Relaxed surfaces of GaSnO2 (R-3m)

Miller indices refer to the conventional cell with roughly a = 3.1 Å, c = 19.9 Å. A slab's termination, or an adsorbate's site, needn't be the most stable one. Unless it was free, the lattice is the bulk crystal's, which may come from another functional.

A (01-18) slab (14 Ga, 28 O and 14 Sn atoms), relaxed in r2SCAN:
56
Lattice="6.0929 0 0 0 9.646 0 0 0 25.3584" pbc="T T F"
Sn 1.535 6.492 6.681
Sn 4.581 5.059 7.176
O 0.164 8.144 7.199
O 2.961 8.186 7.205
O 3.026 1.106 7.391
O 6.045 1.073 7.383
Ga 1.503 9.615 7.54
Ga 4.528 9.581 7.472
Sn 0.035 2.963 8.715
Sn 2.98 2.975 8.703
O 1.547 6.37 8.831
O 4.585 6.299 8.905
Ga 0.011 7.672 9.161
Ga 3.062 7.674 9.166
O 4.584 8.915 9.248
O 1.532 8.978 9.359
O 0.016 4.404 10.687
O 3.055 4.409 10.691
Sn 4.585 1.21 10.783
Ga 1.537 5.689 10.816
Ga 4.583 5.684 10.83
Sn 1.542 1.088 10.864
O 0.018 7.017 10.972
O 3.057 7.021 10.977
O 4.582 2.585 12.524
O 1.539 2.576 12.555
Ga 0.023 3.875 12.649
Ga 3.05 3.877 12.648
Sn 3.089 8.696 12.65
Sn 6.077 8.702 12.647
O 1.534 5.176 12.742
O 4.583 5.167 12.773
O 0.015 0.731 14.32
O 3.055 0.736 14.325
Sn 1.53 6.664 14.433
Ga 1.535 2.064 14.481
Ga 4.583 2.068 14.467
Sn 4.581 6.542 14.514
O 0.017 3.343 14.606
O 3.057 3.349 14.61
O 1.541 8.42 15.938
O 4.581 8.483 16.049
Ga 0.011 0.078 16.131
Ga 3.062 0.081 16.136
O 4.581 1.453 16.392
O 1.526 1.382 16.466
Sn 0.093 4.778 16.594
Sn 3.037 4.789 16.582
Ga 1.57 7.784 17.757
Ga 4.638 7.817 17.825
O 0.047 6.646 17.906
O 3.121 6.679 17.914
Sn 4.585 2.693 18.121
O 0.112 9.212 18.092
O 2.909 9.255 18.098
Sn 1.538 1.261 18.616

A (01-12) slab (6 Ga, 12 O and 6 Sn atoms), relaxed in r2SCAN:
24
Lattice="3.0464 0 0 0 6.8294 0 0 0 28.2132" pbc="T T F"
O 0 0.42 7.307
Sn 0 2.584 7.329
Ga 1.523 6.236 7.992
O 0 4.979 8.411
O 1.523 6.698 9.86
Sn 1.523 2.186 10.109
Ga 0 5.47 10.358
O 1.523 4.278 10.911
O 0 5.975 12.283
Sn 0 1.405 12.765
Ga 1.523 4.8 12.861
O 0 3.602 13.419
O 1.523 5.3 14.794
Sn 1.523 0.668 15.448
Ga 0 4.103 15.353
O 1.523 2.928 15.931
O 0 4.624 17.302
Ga 1.523 3.432 17.855
Sn 0 6.716 18.104
O 0 2.204 18.353
O 1.523 3.924 19.802
Ga 0 2.667 20.221
O 1.523 1.653 20.906
Sn 1.523 6.318 20.884

A (01-15) slab (14 Ga, 28 O and 14 Sn atoms), relaxed in r2SCAN:
56
Lattice="6.0929 0 0 1.5232 7.9298 0 0 0 29.6487" pbc="T T F"
Ga 1.509 7.674 7.102
Sn 4.57 4.62 7.523
O 2.943 5.957 7.6
O 6.196 5.96 7.599
Sn 1.523 4.329 7.769
O 1.521 7.697 9.235
O 4.572 7.725 9.398
Ga 3.064 6.531 9.535
Ga 6.076 6.523 9.543
O 4.57 5.1 9.596
O 1.519 5.069 9.697
Sn 3.052 1.841 10.017
Sn 6.089 1.95 10.214
O 3.048 6.289 11.467
O 6.089 6.273 11.474
Ga 1.533 4.938 11.629
Ga 4.559 4.94 11.605
O 6.084 3.633 11.767
O 3.054 3.65 11.776
Sn 1.531 0.419 12.53
Sn 4.558 0.416 12.535
O 1.515 4.849 13.607
O 4.577 4.848 13.603
Ga 3.051 3.528 13.739
Ga 6.088 3.532 13.758
O 1.52 2.222 13.905
O 4.572 2.215 13.916
Sn 1.523 6.774 14.824
Sn 4.57 6.774 14.824
O 3.044 3.404 15.733
O 6.096 3.397 15.744
Ga 1.528 2.087 15.891
Ga 4.565 2.091 15.909
O 3.039 0.772 16.046
O 6.101 0.77 16.042
Sn 3.058 5.203 17.114
Sn 6.085 5.2 17.119
O 1.532 1.986 17.882
O 4.562 1.969 17.872
Ga 3.057 0.679 18.044
Ga 6.083 0.681 18.02
O 3.051 7.276 18.175
O 6.092 7.26 18.182
Sn 1.527 3.669 19.434
Sn 4.564 3.778 19.632
O 6.097 0.55 19.952
O 3.046 0.519 20.053
Ga 3.064 7.026 20.106
Ga 6.075 7.018 20.114
O 4.567 5.824 20.25
O 1.525 5.851 20.414
Sn 6.093 1.29 21.879
O 2.944 7.589 22.05
O 6.196 7.592 22.048
Sn 3.046 0.999 22.125
Ga 1.538 5.875 22.547

A (0 1 -1 11) slab (14 Ga, 28 O and 14 Sn atoms), relaxed in r2SCAN with the first 20 atoms held:
56
Lattice="6.0929 0 0 -1.5232 11.7102 0 0 0 24.2707" pbc="T T F"
Ga 1.523 3.805 10.44
Ga 4.57 3.805 10.44
O 0 5.093 10.767
O 3.046 5.093 10.767
Sn 1.523 8.57 11.184
Sn 4.57 8.57 11.184
O 1.523 0.338 11.6
O 4.57 0.338 11.6
Ga 0 1.626 11.927
Ga 3.046 1.626 11.927
O 1.523 2.913 12.254
O 4.57 2.913 12.254
Sn 0 6.391 12.67
Sn 3.046 6.391 12.67
O 1.523 9.869 13.087
O 4.57 9.869 13.087
Ga 0 11.156 13.414
Ga 3.046 11.156 13.414
O 0 0.734 13.741
O 3.046 0.734 13.741
O -0.003 6.849 7.278
O 3.044 6.877 7.291
Ga 1.513 8.033 7.714
Ga 4.567 8.04 7.719
Sn 3.046 3.086 7.83
O -0.014 9.294 7.891
O 3.034 9.303 7.922
Sn -0.019 1.34 8.284
O 1.609 4.547 8.619
O 4.481 4.55 8.619
Ga -0.002 5.867 8.904
Ga 3.045 5.987 9.006
Sn 0.037 10.797 9.406
Sn 2.944 10.808 9.41
O 1.502 7.143 9.466
O 4.585 7.149 9.464
O 3.048 2.566 9.976
O -0.008 2.474 10.087
Sn 4.396 4.094 14.359
Sn 1.34 4.181 14.359
O -0.041 7.759 14.459
O 3.028 7.787 14.56
Ga 1.508 9.002 14.827
Ga 4.553 9.014 14.839
O 3.056 10.317 15.228
O 0.037 10.3 15.268
Sn 3.051 1.634 15.71
Sn 0.08 1.655 15.692
O 1.292 5.68 16.089
Ga 2.793 6.819 16.209
Ga -0.174 6.879 16.189
O 4.348 5.823 16.255
O 1.463 8.207 16.669
O 4.807 8.409 16.707
Sn 3.092 11.219 17.176
Sn 0.001 9.946 17.429

A (0001) slab (6 Ga, 12 O and 6 Sn atoms), relaxed in r2SCAN with the first 9 atoms held:
24
Lattice="5.2766 0 0 2.6383 4.5697 0 0 0 27.4781" pbc="T T F"
O 1.759 0 11.435
O 4.397 1.523 11.435
O 1.759 3.046 11.435
Sn 1.759 0 13.739
Sn 4.397 1.523 13.739
Sn 1.759 3.046 13.739
O 1.759 0 16.043
O 4.397 1.523 16.043
O 1.759 3.046 16.043
Sn 0.001 0 7.327
Sn 2.638 1.524 7.327
O 2.638 1.523 9.425
O 2.638 4.569 9.425
O 5.277 3.047 9.462
Ga 6.13 1.567 10.444
Ga 3.569 3.046 10.444
Ga 6.131 4.526 10.444
Ga 0 0 16.966
Ga 2.638 1.523 16.966
Ga 5.277 3.047 16.966
O 3.581 0.11 18.094
O 6.029 1.523 18.094
O 3.581 2.937 18.094
Sn 4.397 1.523 19.497
